Relaxed structures from a DFT study of these cases:
- bis(2,4-dimethylpentadienyl)ruthenium adsorbed on a full inhibitor layer of acetic acid (bound by AcOH + NH2* → C2H3O2* + NH3; 4.3 per nm²) on amorphous Si3N4 with 4.3 NH2 and 4.3 NH per nm²
- the reaction N-H* + Ru(dmpd)2 → N-Ru(dmpd)* + Hdmpd (Ru(dmpd)2 = bis(2,4-dimethylpentadienyl)ruthenium) at a full inhibitor layer of acetic acid (bound by AcOH + NH2* → C2H3O2* + NH3; 4.3 per nm²) on amorphous Si3N4 with 4.3 NH2 and 4.3 NH per nm²
- the reaction [C2H3O2]* + Ru(dmpd)2 → dmpd* + [C2H3O2]Ru(dmpd) (Ru(dmpd)2 = bis(2,4-dimethylpentadienyl)ruthenium) at a full inhibitor layer of acetic acid (bound by AcOH + NH2* → C2H3O2* + NH3; 4.3 per nm²) on amorphous Si3N4 with 4.3 NH2 and 4.3 NH per nm²
- bis(2,4-dimethylpentadienyl)ruthenium adsorbed on a full inhibitor layer of acetic acid (bound by AcOH + NH2* → C2H3O2* + NH3; 4.3 per nm²), less one molecule per cell, on amorphous Si3N4 with 4.3 NH2 and 4.3 NH per nm²
- the reaction N-H* + Ru(dmpd)2 → N-Ru(dmpd)* + Hdmpd (Ru(dmpd)2 = bis(2,4-dimethylpentadienyl)ruthenium) at a full inhibitor layer of acetic acid (bound by AcOH + NH2* → C2H3O2* + NH3; 4.3 per nm²), less one molecule per cell, on amorphous Si3N4 with 4.3 NH2 and 4.3 NH per nm²
- the reaction [C2H3O2]* + Ru(dmpd)2 → dmpd* + [C2H3O2]Ru(dmpd) (Ru(dmpd)2 = bis(2,4-dimethylpentadienyl)ruthenium) at a full inhibitor layer of acetic acid (bound by AcOH + NH2* → C2H3O2* + NH3; 4.3 per nm²), less one molecule per cell, on amorphous Si3N4 with 4.3 NH2 and 4.3 NH per nm²

They can include metastable forms and reference structures, such as a clean host or a free molecule. Learned potentials proposed many of the starting structures, and made any amorphous part.

A slab (C22H54N42O8RuSi31), relaxed in r2SCAN+rVV10 with the first 39 atoms held:
158
Lattice="10.7284 0 0 0.5929 10.8538 0 0 0 30" pbc="T T F"
H 2.188 4.547 6
H 5.754 2.33 6.18
H 10.494 4.261 6.169
H 3.997 7.335 6.398
H 6.981 8.052 6.417
H 3.483 2.948 6.589
H 6.258 10.457 6.727
H 5.228 4.859 6.786
Si 1.007 4.577 6.898
H 1.956 8.568 7.009
H 10.335 1.802 7.178
N 3.734 6.919 7.282
Si 5.192 1.868 7.478
N 3.711 2.662 7.536
N 8.811 6.255 7.483
H 2.967 10.382 7.474
N 5.474 0.144 7.553
H 8.732 0.884 7.606
H 11.187 8.916 7.608
N 0.959 6.191 7.706
Si 7.428 7.49 7.714
N 8.138 0.096 7.828
Si 4.791 5.75 7.882
Si 2.231 7.385 7.867
N 10.335 8.554 8.019
N 1.193 3.546 8.275
Si 10.277 6.88 8.401
N 3.258 10.443 8.433
Si 10.619 2.415 8.501
N 6.178 6.616 8.522
Si 6.697 0.455 8.707
N 6.376 2.136 8.839
Si 2.889 3.427 8.774
Si 9.291 9.658 8.783
Si 8.696 4.95 8.914
N 7.897 8.588 8.904
N 9.094 3.269 8.985
N 3.942 4.813 9.137
N 2.371 7.853 9.543
Si 2.247 0.793 9.611
N 0.529 1.129 9.566
Si 3.468 9.266 9.643
Si 7.49 3.036 9.837
N 9.815 5.954 9.79
N 7.269 4.743 9.881
N 3.085 2.252 9.975
N 4.965 8.652 10.048
Si 6.627 8.917 10.026
Si 6.414 6.197 10.207
N 7.108 10.524 10.339
N 9.649 10.484 10.324
Si 3.936 5.098 10.826
N 3.38 10.564 10.821
Si 10.523 0.238 10.914
N 7.056 7.58 11.047
Si 1.953 7.091 11.123
N 5.008 6.301 11.242
N 2.306 5.357 11.264
N 7.754 2.477 11.467
Si 10.059 5.743 11.456
Si 8.426 10.285 11.512
Si 3.69 2.448 11.574
N 4.686 3.788 11.595
Si 4.672 7.947 11.656
N 0.936 9.667 11.686
N 10.546 4.108 11.845
N 11.107 7.062 11.789
N 4.738 1.243 12.169
N 3.011 8.005 12.181
N 10.486 1.365 12.259
Si 9.405 2.76 12.334
Si 1.471 4.24 12.309
Si 4.346 10.703 12.266
N 8.932 8.819 12.407
Si 6.444 1.702 12.478
N 2.252 2.703 12.521
H 4.912 4.09 12.541
N 8.725 5.988 12.486
Si 7.917 7.451 12.468
Si 10.625 8.555 12.543
N 5.255 9.283 12.624
N 7.378 0.349 12.866
Si 2.088 9.351 12.945
Si 1.282 1.42 13.148
N 2.315 0 13.345
H 8.604 5.368 13.278
H 5.553 9.17 13.584
H 7.861 10.71 13.738
O 6.207 2.692 13.838
O 6.886 7.427 13.807
N 8.925 3.048 13.934
O 1.496 4.91 13.879
O 3.737 5.105 14.019
N 0.84 8.763 14.023
H 8.086 3.566 14.135
C 2.632 5.204 14.519
O 0.731 1.978 14.615
H 9.629 3.173 14.647
C 6.814 6.558 14.826
O 7.389 5.495 14.864
H 8.466 9.184 14.872
C 5.913 2.114 15.015
O 5.669 0.93 15.124
H 3.289 2.618 15.058
H 8.855 7.488 15.391
H 4.9 6.78 15.594
C 8.956 8.547 15.598
C 1.289 2.463 15.734
H 2.564 9.781 15.656
H 0.641 0.18 15.843
H 3.622 8.303 15.84
H 2.943 1.128 15.903
C 2.746 2.202 15.91
H 5.358 3.962 15.913
C 2.402 5.657 15.915
H 10.312 5.857 15.909
H 1.938 6.649 15.885
C 5.913 7.035 15.91
H 5.976 8.114 16.046
Ru 10.944 8.781 15.984
C 5.946 3.077 16.157
H 6.974 3.418 16.299
C 3.064 9.094 16.317
H 7.704 0.173 16.438
H 1.709 4.99 16.422
O 0.591 3.059 16.521
H 3.343 5.711 16.457
H 9.819 0.465 16.587
C 0.589 10.718 16.657
H 3.093 2.643 16.84
H 6.138 6.51 16.836
C 10.012 6.059 16.942
C 9.007 9.057 16.938
H 8.924 6.122 16.953
H 5.583 2.59 17.058
C 8.262 10.313 17.262
H 7.204 10.069 17.4
H 10.304 5.177 17.515
C 10.652 7.307 17.547
C 3.141 9.296 17.646
C 9.878 8.462 17.87
C 0.656 0.068 17.975
H 4.326 7.531 18.009
H 1.837 6.46 18.166
H 8.623 10.794 18.17
H 10.522 1.975 18.429
C 2.393 10.318 18.365
C 4.053 8.462 18.501
C 0.987 7 18.577
H 4.974 9.016 18.711
H 10.098 9.021 18.776
C 10.702 1.015 18.917
H 1.352 7.912 19.047
H 9.723 0.621 19.21
H 0.552 6.362 19.357
H 2.763 10.546 19.362
H 3.598 8.227 19.465
H 0.559 1.177 19.822

A slab (C15H42N42O8RuSi31), relaxed in r2SCAN+rVV10 with the first 39 atoms held:
139
Lattice="10.7284 0 0 0.5929 10.8538 0 0 0 30" pbc="T T F"
H 2.188 4.547 6
H 5.754 2.33 6.18
H 10.494 4.261 6.169
H 3.997 7.335 6.398
H 6.981 8.052 6.417
H 3.483 2.948 6.589
H 6.258 10.457 6.727
H 5.228 4.859 6.786
Si 1.007 4.577 6.898
H 1.956 8.568 7.009
H 10.335 1.802 7.178
N 3.734 6.919 7.282
Si 5.192 1.868 7.478
N 3.711 2.662 7.536
N 8.811 6.255 7.483
H 2.967 10.382 7.474
N 5.474 0.144 7.553
H 8.732 0.884 7.606
H 11.187 8.916 7.608
N 0.959 6.191 7.706
Si 7.428 7.49 7.714
N 8.138 0.096 7.828
Si 4.791 5.75 7.882
Si 2.231 7.385 7.867
N 10.335 8.554 8.019
N 1.193 3.546 8.275
Si 10.277 6.88 8.401
N 3.258 10.443 8.433
Si 10.619 2.415 8.501
N 6.178 6.616 8.522
Si 6.697 0.455 8.707
N 6.376 2.136 8.839
Si 2.889 3.427 8.774
Si 9.291 9.658 8.783
Si 8.696 4.95 8.914
N 7.897 8.588 8.904
N 9.094 3.269 8.985
N 3.942 4.813 9.137
N 2.371 7.853 9.543
Si 2.256 0.795 9.614
N 0.536 1.139 9.566
Si 3.481 9.262 9.637
Si 7.493 3.034 9.836
N 9.795 5.963 9.788
N 7.271 4.741 9.884
N 3.085 2.259 9.987
N 4.977 8.638 10.037
Si 6.639 8.914 10.039
Si 6.422 6.198 10.214
N 7.103 10.528 10.341
N 9.642 10.509 10.32
Si 3.935 5.093 10.828
N 3.41 10.563 10.812
Si 10.521 0.259 10.904
Si 1.96 7.073 11.106
N 7.07 7.576 11.073
N 5.013 6.294 11.244
N 2.304 5.343 11.271
Si 10.036 5.743 11.447
N 7.757 2.474 11.462
Si 8.422 10.321 11.516
Si 3.668 2.451 11.601
N 4.663 3.792 11.622
Si 4.68 7.942 11.646
N 0.96 9.675 11.619
N 11.105 7.058 11.739
N 10.518 4.101 11.801
N 4.735 1.259 12.2
N 3.019 7.994 12.159
N 10.478 1.357 12.275
Si 9.4 2.76 12.329
Si 1.437 4.224 12.299
Si 4.362 10.706 12.262
N 8.955 8.858 12.405
Si 6.441 1.736 12.495
N 2.221 2.694 12.541
N 8.717 5.998 12.517
Si 7.94 7.488 12.503
Si 10.641 8.56 12.454
H 4.896 4.095 12.565
N 5.261 9.279 12.61
N 7.355 0.367 12.878
Si 2.114 9.358 12.879
Si 1.271 1.394 13.186
N 2.922 10.838 13.327
H 8.84 5.557 13.424
H 5.589 9.158 13.558
H 7.859 10.719 13.748
O 6.225 2.804 13.792
O 1.337 4.911 13.849
N 8.946 3.031 13.943
O 6.964 7.554 13.874
N 0.868 8.737 13.923
H 8.199 3.673 14.15
O 3.551 5.046 14.179
C 2.411 5.231 14.571
O 0.749 1.863 14.688
H 9.661 3.036 14.656
C 5.996 2.312 15.026
H 3.328 2.553 15.038
C 6.975 6.805 14.996
O 5.817 1.132 15.233
H 4.917 6.465 15.248
H 8.62 0.517 15.321
O 7.885 6.067 15.293
Ru 10.765 9.135 15.645
H 1.753 6.879 15.684
H 3.038 0.991 15.765
C 1.369 2.316 15.8
H 5.213 4.111 15.812
C 5.718 6.985 15.784
H 7.476 9.64 15.76
C 2.836 2.057 15.878
C 2.061 5.844 15.88
H 5.448 8.039 15.851
C 9.252 0.1 16.104
C 5.982 3.379 16.069
H 6.937 3.91 16.075
H 1.217 5.329 16.335
H 9.931 0.838 16.513
H 2.923 5.836 16.544
O 0.717 2.881 16.643
H 2.538 9.575 16.634
H 3.231 2.427 16.82
H 5.832 6.556 16.777
C 7.792 9.604 16.806
C 1.52 9.907 16.843
C 9.247 9.954 16.933
H 0.859 0.125 16.997
H 5.789 2.943 17.045
H 7.583 8.611 17.205
H 7.172 10.337 17.328
C 0.745 8.995 17.649
C 10.058 9.115 17.735
H 2.364 7.616 17.952
H 9.552 8.293 18.235
H 0.773 6.951 18.375
C 1.39 7.851 18.377
H 1.555 8.144 19.419
